Relaxed surfaces of SnIr2BaO6 (P63/m)

Miller indices refer to the conventional cell with roughly a = 5.5 Å, c = 12.6 Å. A slab's termination, or an adsorbate's site, needn't be the most stable one. Unless it was free, the lattice is the bulk crystal's, which may come from another functional.

A (0001) slab (4 Ba, 8 Ir, 24 O and 4 Sn atoms), relaxed in r2SCAN:
40
Lattice="5.4863 0 0 0 9.5026 0 0 0 28.0949" pbc="T T F"
Ba 5.485 6.287 8.243
O 0.91 7.873 9.944
O 3.622 0.003 9.96
O 0.941 1.639 9.985
O 3.665 3.159 10.003
O 0.905 4.781 9.992
O 3.68 6.317 9.958
Sn 5.474 0.052 10.92
Ir 2.749 7.924 10.912
Ir 2.74 1.583 10.973
Ir 5.483 3.167 10.957
Sn 2.755 4.708 11.029
Ir 0.003 6.343 11.046
O 1.851 9.461 11.927
O 4.574 1.63 11.979
O 1.805 3.138 12.003
O 4.609 4.77 12.024
O 1.826 6.363 11.973
O 4.535 7.915 11.952
Ba 2.743 7.921 14.039
Ba 0 3.169 14.056
O 1.866 0.018 16.071
O 4.569 1.612 16.122
O 1.792 3.163 16.143
O 1.831 6.381 16.116
O 4.548 7.889 16.092
O 4.594 4.709 16.168
Ir 2.746 1.592 17.049
Ir 5.483 6.334 17.121
Ir 2.74 7.919 17.138
Sn 0.012 9.459 17.066
Ir 0.005 3.173 17.182
Sn 2.731 4.803 17.175
O 3.648 0.03 18.103
O 0.937 1.566 18.137
O 0.878 4.754 18.135
O 3.685 6.39 18.11
O 0.922 7.91 18.092
O 3.653 3.122 18.151
Ba 2.742 1.536 19.852

A (0001) slab (2 Ba, 4 Ir, 12 O and 2 Sn atoms), relaxed in r2SCAN with the first 7 atoms held:
20
Lattice="5.4863 0 0 -2.7432 4.7513 0 0 0 26.0225" pbc="T T F"
Ba 2.743 1.584 11.975
O 3.631 0.026 14.047
O 0.95 1.594 14.047
O 3.649 3.132 14.047
Sn 0 0 15.049
Ir 0 3.168 15.003
Ir 2.743 1.584 15.094
O -0.934 1.671 8.061
O 1.763 3.107 8.061
O -0.829 4.725 8.061
Sn 0 0 8.896
Ir 2.743 1.584 8.962
Ir 0 3.168 9.034
O 3.654 0.011 10.003
O 0.925 1.581 10.003
O 3.65 3.159 10.003
O -0.904 1.622 16.062
O 1.791 3.157 16.062
O -0.886 4.724 16.062
Ba 0 3.168 17.988
